Relaxed structures: P-421m BaS3(100) on P4/nmm LaOCl(001)

3 cells of BaS3(100) on 5 of LaOCl(001), with [001] along [100]; the film is strained by −0.5% and −1.6% in the plane and +0.7% along its normal. The learned potential PET-MAD placed the film on the substrate, for up to three pairs of terminations. DFT then relaxed up to 6 Å on each side of the interface, with the rest of the substrate held and the rest of the film rigid, and the same atoms of each slab alone.

The interface (18 Ba, 30 Cl, 30 La, 30 O and 54 S atoms), relaxed in r2SCAN+rVV10:
162
Lattice="4.0991 0 0 0 20.4956 0 0 0 53.76" pbc="T T F"
Cl 2.048 0.003 6.504
Cl 2.048 4.102 6.504
Cl 2.048 8.201 6.504
Cl 2.048 12.3 6.504
Cl 2.048 16.399 6.504
La 0.003 2.049 7.918
La 0.003 6.148 7.918
La 0.003 10.247 7.918
La 0.003 14.347 7.918
La 0.003 18.446 7.918
O 0.005 0.001 9.132
O 2.054 2.05 9.129
O 0.005 4.1 9.132
O 2.054 6.149 9.129
O 0.005 8.199 9.132
O 2.054 10.248 9.129
O 0.005 12.298 9.132
O 2.054 14.347 9.129
O 0.005 16.397 9.132
O 2.054 18.446 9.129
La 2.052 0.002 10.339
La 2.052 4.101 10.339
La 2.052 8.2 10.339
La 2.052 12.299 10.339
La 2.052 16.398 10.339
Cl 0 2.05 11.692
Cl 0 6.149 11.692
Cl 0 10.248 11.692
Cl 0 14.347 11.692
Cl 0 18.446 11.692
Cl 2.05 0 13.495
Cl 2.05 4.099 13.495
Cl 2.05 8.198 13.495
Cl 2.05 12.297 13.495
Cl 2.05 16.396 13.495
La 0 2.05 14.826
La 0 6.149 14.826
La 0 10.248 14.826
La 0 14.347 14.826
La 0 18.446 14.826
O 0 0 16.038
O 2.05 2.05 16.038
O 0 4.099 16.038
O 2.05 6.149 16.038
O 0 8.198 16.038
O 2.05 10.248 16.038
O 0 12.297 16.038
O 2.05 14.347 16.038
O 0 16.396 16.038
O 2.05 18.446 16.038
La 2.05 0 17.25
La 2.05 4.099 17.25
La 2.05 8.198 17.25
La 2.05 12.297 17.25
La 2.05 16.396 17.25
Cl 0 2.05 18.581
Cl 0 6.149 18.581
Cl 0 10.248 18.581
Cl 0 14.347 18.581
Cl 0 18.446 18.581
Cl 2.05 0 20.384
Cl 2.05 4.099 20.384
Cl 2.05 8.198 20.384
Cl 2.05 12.297 20.384
Cl 2.05 16.396 20.384
La 0 2.09 21.714
La 0.005 10.229 21.68
La 4.099 14.385 21.711
La 0 18.413 21.68
La 4.098 6.155 21.833
O 0.003 12.337 22.806
O 0.001 20.484 22.79
O 2.048 2.087 22.929
O 2.059 10.234 22.854
O 2.046 14.396 22.949
O 2.051 18.406 22.894
O 0.001 8.192 22.989
O 4.096 16.407 23.021
O 4.097 4.103 23.075
O 2.047 6.144 23.063
La 2.055 12.291 24.034
La 2.051 20.461 24.016
La 2.047 8.285 24.219
La 2.047 16.424 24.207
La 2.052 4.074 24.262
Cl 0.046 10.465 25.276
Cl 4.086 1.684 25.443
Cl 0.02 18.702 25.539
Cl 4.053 14.097 25.593
Cl 4.068 6.246 25.749
S 2.323 2.967 27.424
S 2.292 16.195 27.389
S 2.249 8.991 27.453
S 1.133 10.414 28.469
Ba 0.31 0.645 28.577
S 1.139 17.457 28.561
Ba 0.288 14.133 28.739
S 1.089 3.933 28.755
Ba 0.245 7.155 28.889
S 2.277 11.754 29.636
S 2.274 18.806 29.697
S 2.231 5.075 30.079
S 2.42 1.662 30.829
S 2.404 8.531 30.925
S 2.412 15.34 30.854
Ba 0.293 10.729 32.044
Ba 0.303 17.593 32.016
S 3.545 0.441 32.088
S 3.545 14.121 32.111
Ba 0.267 3.841 32.16
S 3.548 7.321 32.161
S 2.415 6.062 33.342
S 2.415 12.893 33.342
S 2.415 19.725 33.342
S 2.246 2.651 34.337
S 2.246 9.483 34.337
S 2.246 16.315 34.337
Ba 0.274 0.484 35.564
S 1.135 3.901 35.571
Ba 0.274 7.316 35.564
S 1.135 10.733 35.571
Ba 0.274 14.148 35.564
S 1.135 17.565 35.571
S 2.248 5.154 36.797
S 2.248 11.986 36.797
S 2.248 18.818 36.797
S 2.412 1.731 37.796
S 2.412 8.563 37.796
S 2.412 15.395 37.796
S 3.524 0.481 39.027
Ba 0.29 3.9 39.026
S 3.524 7.313 39.027
Ba 0.29 10.732 39.026
S 3.524 14.145 39.027
Ba 0.29 17.564 39.026
S 2.415 6.062 40.258
S 2.415 12.893 40.258
S 2.415 19.725 40.258
S 2.246 2.651 41.253
S 2.246 9.483 41.253
S 2.246 16.315 41.253
Ba 0.261 0.499 42.508
S 1.114 3.896 42.461
Ba 0.261 7.331 42.508
S 1.114 10.727 42.461
Ba 0.261 14.163 42.508
S 1.114 17.559 42.461
S 2.25 5.128 43.688
S 2.25 11.96 43.688
S 2.25 18.791 43.688
S 2.377 1.594 44.843
S 2.377 8.426 44.843
S 2.377 15.258 44.843
Ba 0.26 3.935 45.782
Ba 0.26 10.767 45.782
Ba 0.26 17.599 45.782
S 3.497 0.32 46.107
S 3.497 7.151 46.107
S 3.497 13.983 46.107
S 2.378 5.876 47.265
S 2.378 12.708 47.265
S 2.378 19.54 47.265

The strained slab of P-421m BaS3(100) alone (18 Ba and 54 S atoms), relaxed in r2SCAN+rVV10:
72
Lattice="4.0991 0 0 0 20.4956 0 0 0 33.6" pbc="T T F"
S 2.278 2.483 6.843
S 2.278 9.315 6.843
S 2.278 16.146 6.842
S 1.143 3.739 8.013
S 1.143 10.571 8.013
S 1.143 17.403 8.013
Ba 0.301 0.534 8.307
Ba 0.301 7.366 8.307
Ba 0.301 14.198 8.307
S 2.272 5.025 9.266
S 2.272 11.857 9.266
S 2.272 18.689 9.266
S 2.413 1.715 10.399
S 2.413 8.547 10.399
S 2.413 15.379 10.399
S 3.544 0.487 11.637
Ba 0.292 3.929 11.559
S 3.544 7.319 11.637
Ba 0.292 10.76 11.559
S 3.545 14.151 11.637
Ba 0.292 17.592 11.559
S 2.41 6.08 12.845
S 2.41 12.912 12.845
S 2.41 19.744 12.845
S 2.241 2.67 13.84
S 2.241 9.502 13.84
S 2.241 16.334 13.84
Ba 0.269 0.503 15.066
S 1.131 3.92 15.073
Ba 0.269 7.335 15.066
S 1.131 10.752 15.073
Ba 0.269 14.167 15.066
S 1.131 17.583 15.073
S 2.243 5.173 16.299
S 2.243 12.005 16.299
S 2.243 18.837 16.299
S 2.407 1.75 17.298
S 2.407 8.582 17.298
S 2.407 15.414 17.298
S 3.519 0.5 18.529
Ba 0.285 3.919 18.529
S 3.519 7.332 18.529
Ba 0.285 10.751 18.529
S 3.519 14.164 18.529
Ba 0.285 17.583 18.529
S 2.41 6.08 19.761
S 2.41 12.912 19.761
S 2.41 19.744 19.761
S 2.241 2.67 20.756
S 2.241 9.502 20.756
S 2.241 16.334 20.756
Ba 0.256 0.518 22.01
S 1.109 3.914 21.963
Ba 0.256 7.349 22.01
S 1.109 10.746 21.963
Ba 0.256 14.181 22.01
S 1.109 17.578 21.963
S 2.245 5.146 23.191
S 2.245 11.978 23.191
S 2.245 18.81 23.191
S 2.372 1.613 24.345
S 2.372 8.444 24.345
S 2.372 15.276 24.345
Ba 0.255 3.954 25.284
Ba 0.255 10.786 25.284
Ba 0.255 17.617 25.284
S 3.492 0.338 25.609
S 3.492 7.17 25.609
S 3.492 14.002 25.609
S 2.374 5.895 26.767
S 2.374 12.727 26.767
S 2.374 19.559 26.767
